Relaxed structures from a DFT study of these cases:
- tetrakis(dimethylamido)hafnium adsorbed on a full inhibitor layer of (dimethylamino)trimethylsilane (bound by SiMe3(NMe2) + H* → SiC3H9* + C2H7N; 2.5 per nm²) on a disordered RuO2 layer on Ru(0001), with 3.8 OH per nm² (a model of ruthenium's native oxide)
- the reaction Hf(NMe2)4 → C8H23HfN4* + H* (by C-H scission; Hf(NMe2)4 = tetrakis(dimethylamido)hafnium) at a full inhibitor layer of (dimethylamino)trimethylsilane (bound by SiMe3(NMe2) + H* → SiC3H9* + C2H7N; 2.5 per nm²) on a disordered RuO2 layer on Ru(0001), with 3.8 OH per nm² (a model of ruthenium's native oxide)
- the reaction O-H* + Hf(NMe2)4 → O-Hf(NMe2)3* + HNMe2 (Hf(NMe2)4 = tetrakis(dimethylamido)hafnium) at a full inhibitor layer of (dimethylamino)trimethylsilane (bound by SiMe3(NMe2) + H* → SiC3H9* + C2H7N; 2.5 per nm²) on a disordered RuO2 layer on Ru(0001), with 3.8 OH per nm² (a model of ruthenium's native oxide)
- the reaction O-[C3H9Si]* + Hf(NMe2)4 → O-Hf(NMe2)3* + [C3H9Si]NMe2 (Hf(NMe2)4 = tetrakis(dimethylamido)hafnium) at a full inhibitor layer of (dimethylamino)trimethylsilane (bound by SiMe3(NMe2) + H* → SiC3H9* + C2H7N; 2.5 per nm²) on a disordered RuO2 layer on Ru(0001), with 3.8 OH per nm² (a model of ruthenium's native oxide)
- tetrakis(dimethylamido)hafnium adsorbed on a full inhibitor layer of (dimethylamino)trimethylsilane (bound by SiMe3(NMe2) + H* → SiC3H9* + C2H7N; 2.5 per nm²), less one molecule per cell, on a disordered RuO2 layer on Ru(0001), with 3.8 OH per nm² (a model of ruthenium's native oxide)
- the reaction O-H* + Hf(NMe2)4 → O-Hf(NMe2)3* + HNMe2 (Hf(NMe2)4 = tetrakis(dimethylamido)hafnium) at a full inhibitor layer of (dimethylamino)trimethylsilane (bound by SiMe3(NMe2) + H* → SiC3H9* + C2H7N; 2.5 per nm²), less one molecule per cell, on a disordered RuO2 layer on Ru(0001), with 3.8 OH per nm² (a model of ruthenium's native oxide)
- the reaction O-[C3H9Si]* + Hf(NMe2)4 → O-Hf(NMe2)3* + [C3H9Si]NMe2 (Hf(NMe2)4 = tetrakis(dimethylamido)hafnium) at a full inhibitor layer of (dimethylamino)trimethylsilane (bound by SiMe3(NMe2) + H* → SiC3H9* + C2H7N; 2.5 per nm²), less one molecule per cell, on a disordered RuO2 layer on Ru(0001), with 3.8 OH per nm² (a model of ruthenium's native oxide)

They can include metastable forms and reference structures, such as a clean host or a free molecule. Learned potentials proposed many of the starting structures, and made any amorphous part.

A slab (C20H62HfN4O35Ru91Si4, net moment 2.5 μB), relaxed in r2SCAN+rVV10 with the first 25 atoms held:
217
Lattice="13.485 0 0 -6.7425 11.6784 0 0 0 30" pbc="T T F"
Ru 1.348 0.779 6
Ru 4.045 0.779 6
Ru 6.742 0.779 6
Ru 9.439 0.779 6
Ru 12.136 0.779 6
Ru 0 3.114 6
Ru 2.697 3.114 6
Ru 5.394 3.114 6
Ru 8.091 3.114 6
Ru 10.788 3.114 6
Ru -1.349 5.45 6
Ru 1.348 5.45 6
Ru 4.045 5.45 6
Ru 6.742 5.45 6
Ru 9.439 5.45 6
Ru -2.697 7.786 6
Ru 0 7.786 6
Ru 2.697 7.786 6
Ru 5.394 7.786 6
Ru 8.091 7.786 6
Ru -4.046 10.121 6
Ru -1.349 10.121 6
Ru 1.348 10.121 6
Ru 4.045 10.121 6
Ru 6.742 10.121 6
Ru 5.385 1.563 8.033
Ru 1.34 3.899 8.028
Ru 4.034 3.903 8.046
Ru 9.431 3.878 8.015
Ru -2.679 6.226 8.021
Ru -0.014 6.244 8.031
Ru -4.042 8.543 8.033
Ru -1.345 8.569 8.047
Ru 1.356 8.569 8.035
Ru 6.743 8.56 8.018
Ru -5.376 10.917 8.04
Ru -2.701 10.889 8.038
Ru 0.004 1.537 8.063
Ru 8.096 1.547 8.068
Ru 10.781 1.545 8.074
Ru 2.668 1.567 8.075
Ru -1.359 3.894 8.056
Ru 6.742 3.881 8.063
Ru 2.731 6.237 8.055
Ru 5.409 6.207 8.076
Ru 8.071 6.237 8.051
Ru 4.073 8.589 8.069
Ru 0.001 10.895 8.058
Ru 2.715 10.889 8.103
Ru 5.394 10.912 8.07
Ru 9.437 5.42 10.026
Ru 1.35 5.526 10.032
Ru 6.678 0.755 10.114
Ru 4.033 0.874 10.107
Ru 5.375 3.092 10.114
Ru 8.096 3.058 10.115
Ru 10.744 3.095 10.058
Ru -0.029 3.185 10.072
Ru 2.608 3.173 10.144
Ru 6.772 5.36 10.147
Ru -2.686 7.739 10.083
Ru 5.426 7.692 10.148
Ru -0.008 7.798 10.107
Ru 2.772 7.79 10.105
Ru 8.166 7.782 10.116
Ru 1.252 10.03 10.149
Ru -4 10.065 10.096
Ru -1.301 10.121 10.149
Ru 6.825 10.256 10.071
Ru 1.305 0.832 10.211
Ru 12.161 0.809 10.181
Ru 9.429 0.853 10.2
Ru -1.297 5.438 10.161
Ru 4.1 5.453 10.163
Ru 4.256 10.047 10.282
O 2.616 10.773 11.385
O -0.561 4.259 11.755
O -2.698 9.895 11.782
O 8.846 2.174 11.944
O 9.497 5.094 11.935
O 6.554 0.583 12.044
O 3.983 1.304 11.985
O 1.212 6.079 12.01
O 2.245 3.466 12.124
O 5.687 7.367 12.056
O 8.464 7.665 12.108
O 2.994 7.95 12.08
O 11.87 1.08 12.205
Ru 6.818 8.912 12.246
O 5.07 9.931 12.225
O 1.277 0.99 12.254
O 6.872 4.818 12.281
Ru -3.926 11.491 12.323
Ru 4.113 3.249 12.389
Ru 6.501 11.338 12.396
Ru 6.831 2.473 12.493
O 4.155 5.277 12.468
Ru -0.245 7.494 12.636
Ru -2.99 8.057 12.615
Ru -2.157 5.499 12.679
Ru 1.706 9.394 12.67
Ru -0.797 10.46 12.791
O -5.403 10.246 12.916
Ru 0.844 4.549 13.165
Ru 8.26 5.88 13.221
O 11.002 3.664 13.255
Ru 2.668 6.466 13.284
Ru 5.806 6.009 13.496
O 5.343 2.776 13.602
O -1.403 8.702 13.554
O -0.555 5.847 13.745
Ru 12.048 2.082 13.816
Ru 9.315 2.792 13.752
O -3.382 6.542 13.789
O 1.298 7.848 13.814
O 0.768 10.575 13.806
O -2.468 11.221 13.826
O 0.099 3.007 14.017
H 7.746 0.765 14.116
O 7.661 1.734 14.245
O 8.452 4.301 14.285
O 7.161 7.089 14.293
O 12.815 0.263 14.395
O 4.299 7.029 14.428
H 3.892 9.763 14.461
O 2.113 5.044 14.716
O 10.535 1.989 14.918
O 5.858 4.873 15.055
H 3.067 11.194 15.138
H 1.736 0.533 15.2
H -4.136 8.971 15.207
H 4.233 6.667 15.324
C 3.8 10.412 15.342
H 6.72 8.939 15.369
H 3.047 1.668 15.54
Si -2.794 11.069 15.457
Si 5.495 11.106 15.721
C 2.645 0.681 15.79
H -2.508 8.641 15.811
C -3.348 9.335 15.875
H 5.925 0.743 16.021
H -0.89 5.584 16.059
C 6.675 9.733 16.116
H -0.45 10.693 16.114
H 3.422 9.797 16.165
H -5.807 10.139 16.24
H -0.481 3.88 16.332
Si 1.586 5.268 16.304
H 1.142 7.688 16.303
C -1.207 11.451 16.335
H 8.967 5.167 16.437
H 8.261 6.788 16.455
C -0.221 4.908 16.591
Si 6.448 5.063 16.59
H 2.853 7.455 16.628
H 7.125 2.729 16.747
H 2.361 0.691 16.847
C 8.163 5.775 16.849
C 1.861 7.046 16.819
H -3.749 9.283 16.891
H 3.564 3.903 16.95
C 12.293 0.629 17.145
H 11.563 1.433 17.066
H 5.376 7.247 17.1
H 6.392 9.273 17.068
H -0.193 1.078 17.175
H 5.449 2.869 17.268
H 2.047 3.063 17.258
C 6.429 3.347 17.322
C 2.546 4.033 17.319
H 8.042 0.8 17.403
H -1.354 11.474 17.418
C 5.344 6.248 17.548
H 4.304 5.934 17.63
H 10.77 3.44 17.702
H -0.398 5.029 17.666
H 1.499 10.766 17.824
H 9.624 0.188 17.886
H 8.302 5.828 17.935
H 1.68 7.125 17.896
C 8.544 0.111 18.093
H 12.132 0.118 18.1
H 9.187 3.105 18.426
H 6.751 3.354 18.367
H 2.594 4.32 18.373
C 10.211 3.412 18.65
H 5.732 6.352 18.565
H 4.936 9.387 18.826
H -0.662 2.849 19.014
H 10.18 4.446 19.025
H 3.207 9.596 19.153
H 6.258 1.023 19.253
N 8.265 0.417 19.487
N 10.817 2.519 19.612
C 4.195 9.585 19.618
H -0.266 10.987 19.64
C 6.869 0.318 19.833
C -1.302 2.895 19.907
H 6.577 10.722 20.223
H -1.245 3.921 20.301
H 4.234 8.726 20.305
N 4.458 10.829 20.306
Hf 10.006 0.818 20.405
H -0.866 2.231 20.661
H 6.731 0.539 20.893
C 5.755 10.819 20.949
H 12.66 0.063 21.515
H 5.847 9.984 21.66
H 9.754 3.302 22.264
N 9.728 1.21 22.387
H 2.952 10.844 22.874
C 9.654 2.513 23.012
C 9.622 0.142 23.361
H 8.698 2.657 23.537
H 10.453 2.648 23.758
H 8.665 0.18 23.902
H 10.422 0.201 24.115

A slab (C20H62HfN4O35Ru91Si4, net moment 2.5 μB), relaxed in r2SCAN+rVV10 with the first 25 atoms held:
217
Lattice="13.485 0 0 -6.7425 11.6784 0 0 0 30" pbc="T T F"
Ru 1.348 0.779 6
Ru 4.045 0.779 6
Ru 6.742 0.779 6
Ru 9.439 0.779 6
Ru 12.136 0.779 6
Ru 0 3.114 6
Ru 2.697 3.114 6
Ru 5.394 3.114 6
Ru 8.091 3.114 6
Ru 10.788 3.114 6
Ru -1.349 5.45 6
Ru 1.348 5.45 6
Ru 4.045 5.45 6
Ru 6.742 5.45 6
Ru 9.439 5.45 6
Ru -2.697 7.786 6
Ru 0 7.786 6
Ru 2.697 7.786 6
Ru 5.394 7.786 6
Ru 8.091 7.786 6
Ru -4.046 10.121 6
Ru -1.349 10.121 6
Ru 1.348 10.121 6
Ru 4.045 10.121 6
Ru 6.742 10.121 6
Ru 5.385 1.562 8.032
Ru 1.339 3.899 8.028
Ru 4.034 3.903 8.046
Ru 9.431 3.878 8.015
Ru -2.678 6.226 8.021
Ru -0.014 6.244 8.031
Ru -4.042 8.543 8.033
Ru -1.345 8.569 8.047
Ru 1.356 8.569 8.035
Ru 6.742 8.56 8.018
Ru -5.375 10.917 8.039
Ru -2.701 10.889 8.038
Ru 0.005 1.536 8.063
Ru 8.096 1.546 8.068
Ru 10.781 1.545 8.074
Ru 2.667 1.567 8.076
Ru -1.359 3.894 8.055
Ru 6.742 3.881 8.063
Ru 2.731 6.237 8.055
Ru 5.409 6.207 8.076
Ru 8.071 6.236 8.051
Ru 4.072 8.588 8.069
Ru 0.002 10.895 8.058
Ru 2.714 10.889 8.103
Ru 5.393 10.912 8.069
Ru 9.437 5.421 10.026
Ru 1.35 5.526 10.032
Ru 6.678 0.756 10.115
Ru 4.034 0.875 10.107
Ru 5.375 3.092 10.114
Ru 8.096 3.058 10.115
Ru 10.744 3.095 10.058
Ru -0.028 3.185 10.072
Ru 2.609 3.174 10.145
Ru 6.773 5.36 10.147
Ru -2.685 7.739 10.084
Ru 5.427 7.692 10.149
Ru -0.008 7.798 10.107
Ru 2.772 7.79 10.106
Ru 8.166 7.782 10.116
Ru 1.252 10.03 10.15
Ru -4.001 10.065 10.097
Ru 6.824 10.256 10.07
Ru 1.302 0.833 10.216
Ru 12.161 0.81 10.18
Ru 9.429 0.853 10.199
Ru -1.297 5.438 10.161
Ru 4.101 5.453 10.164
Ru -1.3 10.121 10.15
Ru 4.255 10.048 10.281
O 2.615 10.773 11.385
O -0.558 4.26 11.754
O -2.697 9.9 11.781
O 8.846 2.177 11.943
O 9.498 5.098 11.935
O 6.556 0.585 12.045
O 3.984 1.307 11.984
O 1.212 6.081 12.01
O 2.247 3.468 12.125
O 5.687 7.369 12.058
O 8.462 7.666 12.109
O 2.994 7.951 12.081
O 11.868 1.082 12.203
Ru 6.818 8.914 12.245
O 5.071 9.935 12.223
O 1.277 0.999 12.256
O 6.875 4.817 12.283
Ru -3.926 11.495 12.321
Ru 4.115 3.251 12.389
Ru 6.504 11.344 12.392
Ru 6.832 2.475 12.494
O 4.157 5.278 12.468
Ru -0.244 7.497 12.637
Ru -2.991 8.062 12.615
Ru -2.156 5.503 12.679
Ru 1.707 9.395 12.672
Ru -0.796 10.462 12.793
O -5.403 10.25 12.912
O 11.004 3.666 13.249
Ru 0.847 4.551 13.165
Ru 8.262 5.882 13.222
Ru 2.667 6.466 13.285
Ru 5.807 6.009 13.497
O 5.343 2.776 13.604
O -1.403 8.704 13.554
O -0.554 5.849 13.747
Ru 12.052 2.085 13.812
Ru 9.319 2.796 13.75
O -3.38 6.545 13.788
O 1.298 7.848 13.815
O 0.769 10.577 13.808
O -2.467 11.224 13.828
O 0.099 3.014 14.022
H 7.746 0.77 14.118
O 7.663 1.739 14.246
O 8.459 4.305 14.287
O 7.162 7.089 14.296
O 12.823 0.268 14.39
O 4.299 7.026 14.429
H 3.903 9.752 14.459
O 2.118 5.04 14.715
O 10.543 2.001 14.919
O 5.866 4.873 15.058
H 3.08 11.2 15.101
H 1.729 0.53 15.2
H -4.126 8.976 15.224
H 4.234 6.664 15.325
C 3.806 10.415 15.327
H 6.732 8.947 15.365
H 3.034 1.676 15.528
Si -2.792 11.082 15.459
Si 5.499 11.109 15.714
C 2.64 0.687 15.786
H -2.493 8.656 15.822
C -3.336 9.346 15.887
H 5.919 0.77 16.012
H -0.885 5.518 16.057
C 6.681 9.74 16.113
H -0.448 10.723 16.121
H 3.413 9.819 16.156
H -5.802 10.148 16.243
Si 1.598 5.261 16.306
H 1.119 7.674 16.302
C -1.208 11.479 16.336
H -0.435 3.83 16.365
H 8.981 5.152 16.443
H 8.292 6.78 16.442
C -0.2 4.869 16.603
Si 6.461 5.072 16.59
H 2.835 7.467 16.618
H 2.359 0.702 16.843
H 7.131 2.74 16.75
C 8.182 5.773 16.846
C 1.85 7.044 16.815
H 3.599 3.923 16.93
H -3.733 9.296 16.906
H 11.57 1.447 17.041
C 12.284 0.63 17.139
H 5.396 7.262 17.068
H 6.395 9.276 17.061
H -0.196 1.061 17.202
H 5.462 2.882 17.291
H 2.098 3.07 17.278
C 6.442 3.36 17.331
C 2.587 4.046 17.318
H 8.014 0.82 17.427
H -1.354 11.511 17.418
C 5.364 6.273 17.536
H 4.324 5.964 17.628
H 10.819 3.431 17.75
H -0.379 5.007 17.675
H 1.467 10.776 17.81
H 9.601 0.186 17.867
H 8.319 5.835 17.932
H 1.674 7.123 17.893
C 8.524 0.113 18.093
H 12.082 0.118 18.085
H 9.222 3.045 18.416
H 6.779 3.371 18.372
H 2.653 4.344 18.368
H 5.756 6.398 18.55
H 4.731 9.34 18.64
C 10.23 3.373 18.678
H -0.64 2.845 19.107
H 10.162 4.4 19.069
H 3.062 9.543 19.203
H 6.273 1.033 19.307
N 8.275 0.394 19.498
C 4.104 9.52 19.529
N 10.828 2.479 19.646
H -0.271 10.99 19.67
H 6.552 10.606 19.845
C 6.884 0.312 19.868
C -1.308 2.88 19.981
H 4.231 8.646 20.185
N 4.463 10.748 20.205
Hf 10.036 0.742 20.393
H -1.281 3.908 20.375
C 5.832 10.713 20.673
H -0.883 2.227 20.751
H 6.769 0.522 20.933
H 6.086 11.63 21.213
H 6.001 9.872 21.361
H 9.474 3.122 22.208
N 9.776 1.053 22.394
H 3.313 10.726 22.943
C 9.507 2.35 22.98
C 9.841 0.015 23.401
H 8.547 2.361 23.517
H 10.285 2.633 23.706
H 2.152 11.606 23.954
H 10.629 0.221 24.142

A slab (C12H38O35Ru91Si4, net moment 1 μB), relaxed in r2SCAN+rVV10 with the first 25 atoms held:
180
Lattice="13.485 0 0 -6.7425 11.6784 0 0 0 27.5" pbc="T T F"
Ru 1.348 0.779 6
Ru 4.045 0.779 6
Ru 6.742 0.779 6
Ru 9.439 0.779 6
Ru 12.136 0.779 6
Ru 0 3.114 6
Ru 2.697 3.114 6
Ru 5.394 3.114 6
Ru 8.091 3.114 6
Ru 10.788 3.114 6
Ru -1.349 5.45 6
Ru 1.348 5.45 6
Ru 4.045 5.45 6
Ru 6.742 5.45 6
Ru 9.439 5.45 6
Ru -2.697 7.786 6
Ru 0 7.786 6
Ru 2.697 7.786 6
Ru 5.394 7.786 6
Ru 8.091 7.786 6
Ru -4.046 10.121 6
Ru -1.349 10.121 6
Ru 1.348 10.121 6
Ru 4.045 10.121 6
Ru 6.742 10.121 6
Ru 5.389 1.558 8.035
Ru 1.343 3.891 8.037
Ru 6.732 3.893 8.025
Ru 9.439 3.889 8.01
Ru -2.674 6.22 8.03
Ru -0.025 6.24 8.041
Ru -4.041 8.547 8.03
Ru -1.338 8.573 8.043
Ru 1.356 8.569 8.031
Ru 6.743 8.559 8.016
Ru -5.376 10.917 8.037
Ru -2.702 10.889 8.043
Ru 0.008 1.542 8.066
Ru 8.095 1.54 8.06
Ru 10.78 1.538 8.075
Ru 2.673 1.566 8.082
Ru -1.354 3.901 8.065
Ru 4.03 3.902 8.052
Ru 2.727 6.236 8.052
Ru 5.408 6.214 8.07
Ru 8.077 6.234 8.056
Ru 4.071 8.59 8.067
Ru 0.001 10.896 8.062
Ru 2.712 10.884 8.088
Ru 5.39 10.91 8.068
Ru 9.434 5.421 10.048
Ru 1.346 5.512 10.032
Ru 6.692 0.754 10.138
Ru 4.051 0.867 10.121
Ru 5.367 3.106 10.085
Ru 8.116 3.061 10.076
Ru 10.732 3.092 10.061
Ru -0.029 3.172 10.084
Ru 6.774 5.36 10.133
Ru -2.683 7.742 10.075
Ru 5.426 7.697 10.139
Ru -0.001 7.798 10.109
Ru 2.77 7.783 10.105
Ru 8.171 7.781 10.11
Ru -4.005 10.066 10.099
Ru 6.825 10.255 10.065
Ru 1.307 0.824 10.213
Ru 12.172 0.811 10.171
Ru 9.419 0.865 10.21
Ru 2.631 3.174 10.162
Ru 4.099 5.448 10.156
Ru -1.306 5.453 10.245
Ru 1.252 10.025 10.15
Ru -1.303 10.122 10.165
Ru 4.243 10.049 10.281
O 2.604 10.756 11.388
O 8.895 2.29 11.756
O -0.698 4.184 11.771
O -2.706 9.872 11.772
O 4.033 1.278 12.006
O 9.465 5.088 11.972
O 1.188 5.978 12.005
O 5.66 7.376 12.041
O 6.668 0.645 12.095
O 2.3 3.41 12.14
O 8.478 7.673 12.097
O 2.97 7.87 12.076
O 11.946 1.099 12.153
Ru 6.821 8.906 12.239
O 5.075 9.938 12.206
O 1.301 0.976 12.256
O 6.878 4.84 12.26
Ru -3.907 11.477 12.334
Ru 6.958 2.569 12.413
Ru 4.199 3.193 12.435
O 4.165 5.226 12.449
Ru 6.513 11.348 12.374
Ru -0.262 7.397 12.607
Ru -2.962 8.021 12.6
Ru 1.69 9.323 12.655
Ru -2.215 5.378 12.776
Ru -0.771 10.491 12.801
O -5.407 10.245 12.917
Ru 0.817 4.437 13.155
Ru 8.218 5.932 13.229
Ru 2.64 6.381 13.273
Ru 5.767 6.011 13.475
O -1.366 8.683 13.498
O 5.523 2.77 13.597
O 10.842 3.643 13.65
O -0.565 5.762 13.765
O -3.408 6.554 13.808
O 1.263 7.772 13.784
O 0.777 10.514 13.794
O -2.452 11.208 13.84
Ru 11.925 2.01 13.859
O 0.036 2.937 13.909
Ru 8.962 2.775 14.128
O 10.212 1.358 14.207
O 7.102 7.159 14.256
O 12.751 0.209 14.385
O 8.332 4.462 14.389
O 4.244 6.992 14.4
H 4.084 9.334 14.442
O 2.107 4.885 14.672
H 3.107 10.804 14.711
H 7.928 0.847 15.129
O 5.845 4.907 15.055
H 1.734 0.559 15.168
H -4.248 9.047 15.151
C 3.822 10.114 15.161
O 7.803 1.799 15.275
H 4.202 6.69 15.319
H 3.058 1.683 15.507
Si -2.818 11.063 15.468
H 6.873 9.066 15.625
H -2.629 8.614 15.726
Si 5.353 11.047 15.679
C 2.639 0.705 15.765
C -3.438 9.34 15.828
H -0.943 4.842 15.923
H 3.348 9.637 16.025
H 5.883 0.707 16.184
H 0.64 7.378 16.215
H -0.493 10.65 16.178
Si 1.536 5.085 16.258
C 6.65 9.881 16.317
H -0.186 3.309 16.414
H 8.286 6.761 16.377
H 2.383 7.464 16.384
C -1.258 11.395 16.416
C -0.171 4.392 16.547
H -5.909 10.418 16.523
Si 6.346 5.18 16.617
H 10.914 1.307 16.748
H 8.855 5.12 16.712
C 1.5 6.901 16.69
H 2.341 0.734 16.817
H -3.833 9.259 16.844
H 3.702 4.075 16.901
C 8.07 5.845 16.928
H 5.385 7.456 16.88
C 11.714 0.615 17.019
H 5.436 2.901 17.075
H 12.604 1.194 17.281
C 2.702 4.101 17.327
H 6.311 9.436 17.257
H 7.152 2.999 17.418
H 2.352 3.07 17.401
H 4.164 6.264 17.376
C 5.23 6.496 17.379
C 6.209 3.54 17.503
H -1.446 11.348 17.493
H -0.42 4.596 17.594
H 1.396 7.007 17.774
H 11.395 0.086 17.922
H 8.116 6.083 17.997
H 2.772 4.506 18.339
H 5.515 6.64 18.425
H 5.985 3.686 18.563

A slab (C20H62HfN4O35Ru91Si4, net moment 1.8 μB), relaxed in r2SCAN+rVV10 with the first 25 atoms held:
217
Lattice="13.485 0 0 -6.7425 11.6784 0 0 0 30" pbc="T T F"
Ru 1.348 0.779 6
Ru 4.045 0.779 6
Ru 6.742 0.779 6
Ru 9.439 0.779 6
Ru 12.136 0.779 6
Ru 0 3.114 6
Ru 2.697 3.114 6
Ru 5.394 3.114 6
Ru 8.091 3.114 6
Ru 10.788 3.114 6
Ru -1.349 5.45 6
Ru 1.348 5.45 6
Ru 4.045 5.45 6
Ru 6.742 5.45 6
Ru 9.439 5.45 6
Ru -2.697 7.786 6
Ru 0 7.786 6
Ru 2.697 7.786 6
Ru 5.394 7.786 6
Ru 8.091 7.786 6
Ru -4.046 10.121 6
Ru -1.349 10.121 6
Ru 1.348 10.121 6
Ru 4.045 10.121 6
Ru 6.742 10.121 6
Ru 5.392 1.558 8.035
Ru 1.344 3.891 8.038
Ru 6.735 3.893 8.015
Ru 9.439 3.89 8.01
Ru -2.675 6.221 8.028
Ru -0.021 6.238 8.039
Ru -4.04 8.546 8.028
Ru -1.337 8.57 8.043
Ru 1.356 8.567 8.032
Ru 6.743 8.56 8.016
Ru -5.373 10.916 8.036
Ru -2.697 10.89 8.043
Ru 0.003 1.542 8.071
Ru 8.098 1.536 8.059
Ru 10.779 1.539 8.077
Ru 2.674 1.57 8.085
Ru -1.353 3.896 8.064
Ru 4.029 3.9 8.052
Ru 2.73 6.232 8.05
Ru 5.409 6.211 8.07
Ru 8.08 6.233 8.054
Ru 4.074 8.591 8.062
Ru 0.001 10.891 8.063
Ru 2.715 10.887 8.092
Ru 5.391 10.915 8.073
Ru 9.449 5.423 10.05
Ru 1.346 5.519 10.031
Ru 6.691 0.747 10.132
Ru 4.045 0.88 10.123
Ru 8.12 3.046 10.078
Ru 5.419 3.089 10.089
Ru 10.74 3.092 10.064
Ru -0.033 3.178 10.09
Ru 6.78 5.362 10.129
Ru -2.682 7.746 10.073
Ru 5.428 7.695 10.13
Ru -0.004 7.794 10.108
Ru 2.775 7.784 10.093
Ru 8.174 7.779 10.108
Ru 1.255 10.024 10.149
Ru -4.004 10.07 10.094
Ru 6.824 10.259 10.064
Ru 1.304 0.827 10.214
Ru 12.167 0.806 10.194
Ru 9.414 0.869 10.227
Ru 2.623 3.175 10.176
Ru -1.307 5.44 10.216
Ru 4.106 5.446 10.16
Ru -1.3 10.106 10.165
Ru 4.248 10.048 10.281
O 2.605 10.767 11.394
O 8.79 2.308 11.777
O -0.657 4.219 11.81
O -2.684 9.893 11.777
O 4.004 1.31 12.008
O 9.533 5.067 11.971
O 1.179 6.038 11.995
O 5.694 7.351 12.023
O 6.614 0.653 12.091
O 2.267 3.439 12.133
O 8.495 7.659 12.091
O 2.972 7.919 12.062
O 1.28 0.994 12.243
O 11.892 1.133 12.228
Ru 6.83 8.897 12.24
O 5.076 9.923 12.215
Ru 6.884 2.597 12.348
O 6.891 4.819 12.261
Ru -3.925 11.489 12.304
Ru 4.15 3.225 12.413
O 4.159 5.254 12.433
Ru 6.496 11.351 12.37
Ru -0.265 7.451 12.64
Ru -2.954 8.042 12.6
Ru 1.688 9.364 12.661
Ru -2.16 5.445 12.767
Ru -0.774 10.506 12.808
O -5.404 10.261 12.885
Ru 0.845 4.517 13.16
Ru 8.265 5.896 13.205
Ru 2.648 6.424 13.25
Ru 5.784 6.016 13.47
O -1.383 8.715 13.538
O 5.52 2.837 13.584
O 10.981 3.74 13.73
O -0.533 5.826 13.801
O -3.402 6.574 13.804
O 1.287 7.813 13.795
O 0.766 10.519 13.821
O -2.466 11.226 13.826
Ru 12.072 2.058 13.896
O 0.154 2.932 13.979
O 7.124 7.163 14.199
O 12.888 0.243 14.374
O 4.264 7.039 14.36
O 8.44 4.47 14.487
H 4.248 9.44 14.523
O 2.188 4.927 14.652
H 3.331 10.904 14.935
H 1.697 0.578 15.031
O 10.683 1.782 15.054
H 2.806 1.937 15.198
Ru 9.672 3.406 15.224
O 5.848 5.043 15.17
H 4.213 6.717 15.272
H 7.1 8.998 15.294
C 4.066 10.185 15.304
Si -2.677 11.519 15.445
C 2.566 0.94 15.584
H 5.662 1.726 15.622
Si 5.684 11.025 15.704
H -3.538 9.213 15.842
H 6.459 0.166 15.936
H -0.764 4.793 16.016
C 7.021 9.784 16.043
C 5.55 0.752 16.104
H -5.502 10.291 16.114
H 3.64 9.663 16.165
Si 1.7 5.114 16.252
H 0.672 7.341 16.265
H 8.145 7.36 16.31
H 2.411 7.547 16.333
H -1.844 9.369 16.283
C -2.813 9.876 16.321
H 0.037 3.279 16.507
H 8.898 5.781 16.534
H 2.267 1.051 16.631
C 0.039 4.364 16.618
Si 6.388 5.598 16.628
H 3.9 4.109 16.683
C 1.588 6.927 16.693
H 9.539 0.642 16.761
C 8.061 6.409 16.828
H 5.184 7.785 16.798
H 1.713 10.921 16.937
O 9.321 3.12 17.001
H 6.837 9.302 17.008
C 12.433 0.46 17.201
H 5.407 0.904 17.179
H 11.704 1.267 17.2
H 7.053 3.342 17.206
C 2.968 4.172 17.247
H -0.052 0.896 17.293
H 2.615 3.152 17.415
C 5.199 6.856 17.374
H -3.102 9.985 17.37
C 8.986 0.037 17.475
H 7.418 1.28 17.523
H 4.175 6.502 17.489
C 6.452 4.085 17.734
H -0.164 4.593 17.669
H -2.441 4.898 17.769
H 1.538 7.032 17.782
H 8.156 6.596 17.903
H 5.482 3.651 17.966
H 5.525 11.533 18.097
N 8.043 0.886 18.225
H 3.175 4.621 18.22
H -3.016 6.504 18.226
H 2.947 11.257 18.171
H 5.563 7.113 18.374
H 0.018 10.897 18.528
C -2.719 5.522 18.621
H 6.937 4.378 18.674
Hf 9.119 2.951 19.043
C 7.21 0.041 19.096
H -1.264 3.385 19.203
H -1.819 5.68 19.238
N 9.7 4.908 19.384
H 6.424 0.631 19.557
H -0.629 1.786 19.596
N 10.765 1.992 19.785
C -1.384 2.535 19.872
H 5.845 2.684 19.905
H 1.085 11.292 19.886
H 8.945 6.787 19.975
H 4.522 11.654 20.188
C 9.228 5.814 20.407
H 9.603 0.444 20.601
C 10.638 0.792 20.579
N 7.806 2.85 20.647
C 6.379 2.797 20.847
H -1.154 2.871 20.896
H 8.359 5.402 20.919
H 10.006 6.022 21.159
H 6.002 3.714 21.329
H 6.093 1.96 21.504
H 10.948 0.963 21.622
H 9.546 3.062 21.832
C 8.467 2.926 21.942
H 8.299 2.014 22.537
H 8.089 3.771 22.537
